Relaxed surfaces of CuIn5S8 (F-43m)

Miller indices refer to the conventional cell with roughly a = 10.7 Å. A slab's termination, or an adsorbate's site, needn't be the most stable one. Unless it was free, the lattice is the bulk crystal's, which may come from another functional.

A (100) slab (4 Cu, 20 In and 32 S atoms), relaxed in r2SCAN+rVV10 with the first 26 atoms held:
56
Lattice="7.5554 0 0 0 15.1109 0 0 0 25.025" pbc="T T F"
In 0 1.983 11.11
In 0 5.572 11.11
In 0 9.538 11.11
In 0 13.128 11.11
S 1.867 3.778 11.161
S 5.689 3.778 11.161
S 1.867 11.333 11.161
S 5.689 11.333 11.161
S 1.755 0 11.272
S 5.8 0 11.272
S 1.755 7.555 11.272
S 5.8 7.555 11.272
Cu 3.778 3.778 12.512
Cu 3.778 11.333 12.512
S 0 1.755 13.753
S 0 5.8 13.753
S 0 9.31 13.753
S 0 13.356 13.753
In 1.983 0 13.915
In 5.572 0 13.915
S 3.778 1.867 13.864
S 3.778 5.689 13.864
In 1.983 7.555 13.915
In 5.572 7.555 13.915
S 3.778 9.422 13.864
S 3.778 13.244 13.864
S 3.778 5.594 8.144
S 3.778 9.516 8.144
Cu 0 0 8.223
S 3.778 2.042 8.186
S 3.778 13.068 8.186
S 0 2.087 8.442
S 0 13.024 8.442
S 0 5.497 8.49
S 0 9.614 8.49
In 1.958 3.852 8.675
In 5.597 3.852 8.675
In 1.958 11.259 8.675
In 5.597 11.259 8.675
In 3.778 0 9.686
In 3.778 7.555 9.73
In 0 3.81 15.319
In 0 11.301 15.319
In 3.778 2.081 16.332
In 3.778 13.03 16.332
In 3.778 5.73 16.365
In 3.778 9.381 16.365
S 1.988 7.555 16.529
S 5.568 7.555 16.529
S 2.117 0 16.575
S 5.438 0 16.575
Cu 0 0 16.777
S 1.999 3.817 16.863
S 5.556 3.817 16.863
S 1.999 11.294 16.863
S 5.556 11.294 16.863

A (110) slab (3 Cu, 15 In and 24 S atoms), relaxed in r2SCAN+rVV10:
42
Lattice="7.5554 0 0 0 10.685 0 0 0 25.9408" pbc="T T F"
S 0 6.575 7.039
S 0 1.775 7.313
In 0 4.281 7.744
In 0 8.033 9.036
S 2.054 9.491 8.978
S 5.501 9.491 8.978
In 1.641 1.266 9.295
In 5.914 1.266 9.295
S 1.95 3.856 9.318
S 5.605 3.856 9.318
Cu 3.778 4.946 9.895
S 3.778 1.242 10.88
In 3.778 9.312 11
In 0 3.938 11.091
S 3.778 6.739 11.148
S 0 1.336 11.205
S 0 6.59 11.167
In 3.778 2.601 12.97
S 1.805 4.127 12.97
S 5.75 4.127 12.97
In 1.932 6.833 12.97
In 5.623 6.833 12.97
S 1.988 9.368 12.97
S 5.567 9.368 12.97
Cu 0 10.487 12.97
S 0 1.336 14.736
In 0 3.938 14.85
S 0 6.59 14.774
S 3.778 6.739 14.793
In 3.778 9.312 14.941
S 3.778 1.242 15.061
Cu 3.778 4.946 16.046
In 1.641 1.266 16.646
In 5.914 1.266 16.646
S 1.95 3.856 16.623
S 5.605 3.856 16.623
In 0 8.033 16.905
S 2.054 9.491 16.963
S 5.501 9.491 16.963
In 0 4.281 18.197
S 0 1.775 18.628
S 0 6.575 18.902

A (210) slab (5 Cu, 25 In and 40 S atoms), relaxed in r2SCAN+rVV10 with the first 29 atoms held:
70
Lattice="10.685 0 0 -5.3425 11.9462 0 0 0 27.7348" pbc="T T F"
In 2.671 1.195 11.478
S -1.241 5.333 11.948
In 3.94 11.438 12.046
S 3.991 5.383 12.097
S -4.102 11.222 12.118
S 1.351 11.37 12.068
In 1.402 5.406 12.165
Cu 0 9.557 12.673
In 6.745 1.762 13.181
S 9.334 1.785 13.249
S 6.583 7.892 13.228
S 1.351 7.744 13.277
In 3.94 7.676 13.3
S 4.102 1.834 13.397
In -2.671 5.973 13.867
S 4.102 10.112 14.338
In 3.94 4.27 14.435
S 6.583 4.054 14.507
S 1.351 4.202 14.458
S -1.351 10.161 14.486
In -3.94 10.184 14.554
Cu 0 2.389 15.062
S 6.583 0.724 15.617
In 1.402 6.541 15.57
S 3.991 6.563 15.638
In 3.94 0.508 15.689
S 1.351 0.576 15.666
S -1.241 6.613 15.786
In 2.671 10.752 16.257
S 4.121 7.671 7.045
S -1.732 7.872 7.339
In 6.432 7.842 7.705
S 1.221 10.368 8.205
S -3.868 10.207 8.513
In -1.259 10.126 8.68
In 2.654 8.356 8.927
Cu 5.275 11.567 8.881
S 4.032 0.694 9.364
S 9.077 0.806 9.634
S 1.223 6.397 9.594
In -1.223 6.882 9.713
In 6.504 0.468 9.822
S 6.869 6.51 9.822
S 1.278 3.132 10.691
S 6.826 2.933 10.82
Cu 5.776 4.883 10.889
In -3.955 8.935 10.865
S 4.094 9.024 10.941
S -1.364 9.055 10.961
In -1.218 2.905 11.064
S 4.068 2.947 16.735
S 9.295 2.878 16.745
In -1.242 9.128 16.746
Cu 5.812 7.009 16.838
In 6.699 2.97 16.927
S -3.857 8.975 16.874
S 1.273 8.803 16.99
S 6.865 5.388 17.938
In -4.049 11.492 17.944
S -1.503 11.298 18.042
In -1.241 5.01 18.057
S 1.205 5.52 18.108
S 4.112 11.188 18.294
In 2.625 3.542 18.811
In 9.282 1.74 19.024
S 6.715 1.574 19.078
S 1.133 1.589 19.508
In 6.431 3.882 20.015
S -1.747 4 20.405
S 4.123 4.25 20.638

A (100) slab (2 Cu, 10 In and 16 S atoms), relaxed in r2SCAN+rVV10 with the first 14 atoms held:
28
Lattice="7.5554 0 0 0 7.5554 0 0 0 23.784" pbc="T T F"
In 0 3.778 9.841
In 1.983 0 11.11
In 5.572 0 11.11
S 3.778 1.867 11.161
S 3.778 5.689 11.161
S 0 1.755 11.272
S 0 5.8 11.272
Cu 3.778 3.778 12.512
S 1.755 0 13.753
S 5.8 0 13.753
In 0 1.983 13.915
S 1.867 3.778 13.864
S 5.689 3.778 13.864
In 0 5.572 13.915
Cu 0 0 8.236
S 1.962 3.778 8.178
S 5.593 3.778 8.178
S 2.115 0 8.415
S 5.44 0 8.415
In 3.778 2.035 8.699
In 3.778 5.521 8.699
In 3.778 0 15.39
In 1.869 3.778 16.377
In 5.686 3.778 16.377
S 0 2.001 16.503
S 0 5.554 16.503
S 3.778 2.038 16.834
S 3.778 5.518 16.834

A (310) slab (7 Cu, 35 In and 56 S atoms), relaxed in r2SCAN+rVV10 with the first 48 atoms held:
98
Lattice="10.685 0 0 0 16.8944 0 0 0 28.095" pbc="T T F"
S 6.694 3.359 11.523
S 1.241 3.499 11.453
S 1.351 11.846 11.503
In 3.94 11.91 11.471
In 9.283 3.295 11.555
S 6.583 11.706 11.573
S 9.444 5.853 12.238
In 1.402 14.318 12.274
S 3.991 14.35 12.338
In 2.671 1.689 12.358
S 3.991 5.923 12.378
In 1.402 5.955 12.442
Cu 0 10.137 12.358
S 9.444 14.42 12.478
S 6.583 8.567 13.143
S 6.694 0.02 13.193
In 9.283 0.084 13.161
S 1.351 8.427 13.213
In 3.94 8.363 13.245
S 1.241 16.775 13.263
S 4.102 10.922 13.928
In 6.745 2.492 13.963
S 9.334 2.524 14.028
In 8.014 6.758 14.047
Cu 5.342 15.205 14.047
In 6.745 11.023 14.132
S 9.334 10.991 14.067
S 4.102 2.594 14.167
S 1.241 13.635 14.832
S 1.351 5.088 14.882
In 3.94 5.153 14.85
In 9.283 13.431 14.934
S 6.694 13.496 14.902
S 6.583 4.949 14.952
S 9.444 15.99 15.617
Cu 0 3.379 15.737
In 1.402 7.56 15.653
S 3.991 7.593 15.717
In 2.671 11.826 15.737
In 1.402 16.092 15.821
S 3.991 16.06 15.757
S 9.444 7.662 15.857
S 6.583 1.809 16.522
In 9.283 10.221 16.54
In 3.94 1.605 16.624
S 1.351 1.669 16.592
S 1.241 10.017 16.642
S 6.694 10.157 16.572
S 4.114 7.482 7.04
S 8.939 7.751 7.307
In 6.419 7.78 7.666
S 1.213 10.299 7.805
S 6.785 10.234 8.157
In 9.4 10.138 8.305
Cu 5.265 11.659 8.373
S 9.382 12.734 8.601
In 2.649 8.406 8.818
S 3.721 12.962 8.911
In 1.169 12.51 9.124
S 6.576 15.367 9.525
S 1.22 6.558 9.736
S 1.42 15.098 9.744
In 9.472 7.088 9.828
S 6.878 6.737 9.936
In 4.057 15.271 10.039
Cu 10.581 16.545 9.96
S 4.027 0.909 10.301
S 9.057 1.011 10.487
In 8.006 13.564 10.575
In 6.729 9.273 10.664
S 4.086 9.372 10.705
S 9.323 9.424 10.72
In 6.498 0.732 10.834
Cu 5.759 5.336 11.222
Cu 5.795 8.157 16.869
S 9.296 4.093 17.336
S 4.072 4.177 17.31
In 6.587 12.828 17.305
S 9.132 12.577 17.44
In 6.7 4.194 17.507
In 7.996 16.843 17.598
S 4.075 12.657 17.688
In 3.95 15.271 18.141
S 6.886 6.745 18.172
S 1.207 6.911 18.313
S 1.397 15.252 18.265
In 9.459 6.372 18.361
S 6.527 15.056 18.574
In 1.336 0.868 18.971
S 3.891 0.766 19.09
In 2.62 5.025 19.285
S 9.46 0.711 19.462
S 6.725 3.131 19.835
In 9.302 3.276 19.755
S 1.152 3.17 20.218
In 6.433 5.539 20.437
S 8.945 5.709 20.816
S 4.124 6.013 20.978

A (331) slab (5 Cu, 25 In and 40 S atoms), relaxed in r2SCAN+rVV10 with the first 28 atoms held:
70
Lattice="7.5554 0 0 3.7777 16.4667 0 0 0 26.8776" pbc="T T F"
S 5.8 16.125 11.132
S 9.31 16.125 11.132
S 3.778 7.82 11.171
S 7.555 7.739 11.305
In 3.778 14.733 11.46
In 7.555 5.114 11.69
Cu 7.555 12.133 12.073
S 3.778 2.477 12.27
S 7.555 2.61 12.354
S 5.644 10.818 12.383
S 9.467 10.818 12.383
In 1.983 8.298 12.977
In 5.572 8.298 12.977
In 7.555 16.423 13.099
S 1.755 5.725 13.583
S 5.8 5.725 13.583
S 7.555 13.887 13.623
S 3.778 13.805 13.757
In 3.778 4.333 13.911
In 3.778 11.18 14.141
Cu 7.555 1.733 14.524
S 7.555 8.544 14.722
S 1.911 0.418 14.834
S 5.644 0.418 14.834
S 3.778 8.677 14.805
In 5.761 14.365 15.428
In 9.35 14.365 15.428
In 7.555 6.023 15.55
S 7.555 6.87 7.215
S 5.648 14.907 7.437
S 9.463 14.907 7.437
Cu 3.778 16.091 7.948
In 7.555 4.704 8.321
S 5.536 10.176 8.453
S 9.575 10.176 8.453
In 5.781 12.676 8.478
In 9.33 12.676 8.478
S 7.555 1.905 8.578
S 3.778 1.72 8.8
In 7.555 8.689 8.907
In 7.555 15.698 8.956
S 1.893 4.711 9.969
S 5.662 4.711 9.969
S 3.778 12.8 9.989
S 7.555 13.201 10.109
Cu 3.778 5.837 10.215
In 1.83 2.149 10.446
In 5.726 2.149 10.446
In 3.778 10.271 10.508
S 7.555 3.476 15.954
S 5.581 11.667 16.139
S 9.53 11.667 16.139
S 3.778 3.433 16.225
In 7.555 10.147 16.625
In 3.778 0.805 16.764
Cu 3.778 7.881 16.951
S 3.778 14.632 17.129
In 7.555 0.617 17.216
S 1.947 6.397 17.213
S 5.608 6.397 17.213
S 7.555 14.759 17.191
In 3.778 10.767 17.612
In 1.703 3.895 17.796
In 5.852 3.895 17.796
S 1.952 1.492 18.512
S 5.603 1.492 18.512
In 7.555 7.053 18.724
S 7.555 9.458 18.936
S 3.778 8.915 18.958
S 7.555 4.697 19.633

A (221) slab (6 Cu, 30 In and 48 S atoms), relaxed in r2SCAN+rVV10 with the first 35 atoms held:
84
Lattice="7.5554 0 0 0 22.6663 0 0 0 26.3343" pbc="T T F"
S 2.023 0.089 11.145
S 5.533 0.089 11.145
In 0 5.572 11.11
S 1.911 11.318 11.182
S 5.644 11.318 11.182
In 0 16.968 11.288
In 0 21.407 11.622
S 3.778 3.014 11.973
S 0 3.156 12.041
In 1.983 8.877 12.045
In 5.572 8.877 12.045
S 0 14.504 12.083
S 3.778 14.437 12.225
Cu 3.778 18.889 12.512
S 1.755 6.385 12.926
S 5.8 6.385 12.926
In 3.778 11.869 12.891
S 1.867 17.614 12.963
S 5.689 17.614 12.963
In 3.778 0.598 13.069
In 3.778 5.037 13.403
S 0 9.31 13.753
S 3.778 9.452 13.822
In 1.795 15.174 13.826
In 5.761 15.174 13.826
S 3.778 20.8 13.864
S 0 20.733 14.006
Cu 0 2.518 14.293
S 1.911 1.244 14.744
S 5.644 1.244 14.744
S 2.023 12.682 14.707
S 5.533 12.682 14.707
In 0 18.165 14.672
In 0 6.894 14.849
In 0 11.333 15.184
S 1.906 21.052 7.59
S 5.649 21.052 7.59
In 0 4.255 7.741
Cu 0 22.172 8.028
S 3.778 13.139 8.198
S 0 1.748 8.503
S 3.778 1.865 8.591
In 2.021 18.958 8.886
In 5.534 18.958 8.886
In 3.778 22.079 9.088
S 1.74 16.51 9.17
S 5.815 16.51 9.17
S 1.896 5.009 9.358
S 5.659 5.009 9.358
In 3.778 11.12 9.526
Cu 3.778 6.264 9.56
In 3.778 15.096 9.746
S 3.778 8.479 10.122
In 1.867 2.503 10.232
In 5.688 2.503 10.232
S 0 19.344 10.328
S 3.778 19.721 10.443
S 0 8.114 10.53
Cu 0 12.438 11.32
S 0 4.438 15.533
S 3.778 15.54 15.512
S 0 15.705 15.506
In 3.778 18.007 15.604
In 1.934 21.38 15.743
In 5.621 21.38 15.743
S 3.778 4.429 15.814
Cu 3.778 8.935 16.085
S 1.966 7.506 16.45
S 5.59 7.506 16.45
In 3.778 12.194 16.412
S 1.735 18.909 16.492
S 5.821 18.909 16.492
In 3.778 1.85 16.591
In 0 1.729 17.156
In 1.709 5.06 17.32
In 5.846 5.06 17.32
S 3.778 22.111 17.347
S 0 21.987 17.372
S 0 10.817 17.608
In 0 8.388 17.794
S 3.778 10.347 17.806
S 1.964 2.769 18.296
S 5.592 2.769 18.296
S 0 6.145 19.006

A (111) slab (2 Cu, 10 In and 16 S atoms), relaxed in r2SCAN+rVV10 with the first 9 atoms held:
28
Lattice="7.5554 0 0 -3.7777 6.5432 0 0 0 26.7053" pbc="T T F"
In -1.795 3.326 11.813
In 1.795 3.326 11.813
In 0 6.434 11.813
S 2.023 1.168 13.339
S 5.533 1.168 13.339
S 3.778 4.208 13.339
S 0 4.362 13.366
In 0 0 14.165
In 3.778 2.181 15.051
S -1.574 3.198 6.999
S 0.221 6.307 6.999
In 4.866 1.553 8.249
In -0.434 4.613 8.597
Cu 7.373 0.105 10.245
S 0.008 2.32 10.281
S 1.772 5.376 10.281
S -1.982 5.506 10.442
S 3.831 2.15 10.491
Cu 0.3 4.189 15.682
S -1.714 3.239 16.392
S 0.115 6.408 16.392
S -3.605 6.443 16.611
S 2.104 3.148 16.878
In 5.776 1.027 17.591
In 2.325 0.82 18.145
In 4.23 4.12 18.145
S 4.366 1.841 19.46
S -2.674 5.906 19.704

A (111) slab (2 Cu, 10 In and 16 S atoms), relaxed in r2SCAN+rVV10 with the first 11 atoms held:
28
Lattice="7.5554 0 0 -3.7777 6.5432 0 0 0 25.7915" pbc="T T F"
S 2.023 1.168 11.627
S 5.533 1.168 11.627
S 3.778 4.208 11.627
S 0 4.362 11.654
In 0 0 12.453
In 3.778 2.181 13.339
Cu 0 4.362 13.995
S 3.778 0.026 14.775
S 1.911 3.259 14.775
S 5.644 3.259 14.775
S 0 0 14.93
In 0 4.362 7.142
Cu 0 0 8.488
S 0 2.215 8.569
S -1.859 5.436 8.569
S 1.859 5.436 8.569
S 3.778 2.181 8.74
In -1.878 3.278 10.085
In 1.878 3.278 10.085
In 0 6.53 10.085
In 1.913 1.105 16.432
In 5.642 1.105 16.432
In 3.778 4.334 16.432
In 0 4.362 17.171
S 3.778 2.181 17.762
S 0 2.049 17.862
S -2.003 5.519 17.862
S 2.003 5.519 17.862

A (531) slab (6 Cu, 30 In and 48 S atoms), relaxed in r2SCAN+rVV10 with the first 34 atoms held:
84
Lattice="13.0864 0 0 -2.1811 12.9033 0 0 0 26.1676" pbc="T T F"
S 4.336 2.945 10.902
S 3.194 9.545 10.91
S 10.905 2.871 11.038
In 9.76 0.489 11.267
In 3.217 0.654 11.357
In 8.724 6.95 11.447
S 0.155 11.086 11.749
S 1.103 4.584 11.795
S 7.647 4.624 11.816
S 6.543 11.073 11.773
Cu 0 6.636 12.023
In 0.109 2.23 12.215
In 10.905 10.691 12.474
S 3.194 12.628 12.588
S 10.88 6.263 12.708
S 9.738 12.863 12.716
S 4.362 6.189 12.844
In 3.217 3.807 13.073
In 9.76 3.972 13.163
In 2.181 10.268 13.253
S 2.181 1.488 13.579
S 8.879 1.501 13.555
S 1.103 7.942 13.622
S 7.647 7.902 13.601
Cu 6.543 9.954 13.829
In 6.652 5.548 14.021
In 6.543 1.106 14.281
S 11.919 3.042 14.394
S 5.375 3.277 14.522
S 4.336 9.581 14.514
S 10.905 9.507 14.65
In 9.76 7.125 14.879
In 3.217 7.29 14.969
In 10.905 0.682 15.059
S 9.621 2.645 7.02
S 0.04 4.245 7.744
In 9.05 0.562 8.018
S 5.711 11.219 8.045
S -1.114 10.388 8.151
In 10.921 3.949 8.682
S 3.66 6.016 8.736
S 9.773 6.229 9.011
In 11.264 8.17 9.089
Cu -1.946 12.203 9.248
S 8.853 12.295 9.192
S 2.134 12.397 9.157
In 1.467 5.263 9.363
In 1.007 10.187 9.513
In 7.438 10.171 9.643
S 6.8 7.758 9.808
S 0.385 7.637 10.001
S 1.074 1.174 10.08
S 7.641 1.244 10.076
In 4.347 11.82 10.226
In 4.443 7.353 10.562
Cu 6.497 2.938 10.924
S 9.737 9.273 10.851
S 8.686 4.8 15.381
S 7.564 11.288 15.361
S 2.264 4.822 15.495
S 1.046 11.139 15.534
Cu 2.317 0.365 15.575
In 0.101 8.647 15.768
S 5.364 6.44 16.208
In -0.161 4.398 16.293
S 10.912 12.81 16.261
S 11.815 6.637 16.498
In 6.511 8.609 16.456
S 4.273 12.83 16.501
In 4.19 3.699 16.717
In 3.26 10.405 16.655
In 9.624 10.607 16.694
Cu 8.033 3.308 16.947
S 9.546 1.633 17.171
S 2.154 8.212 17.212
S 8.839 8.264 17.19
S 3.016 1.585 17.371
In 6.611 12.13 17.572
In 11.909 1.148 18.149
S 6.221 3.479 18.204
S 5.337 10.032 18.194
In 5.24 1.162 18.426
S -0.246 3.331 18.506
S 8.818 11.829 18.928
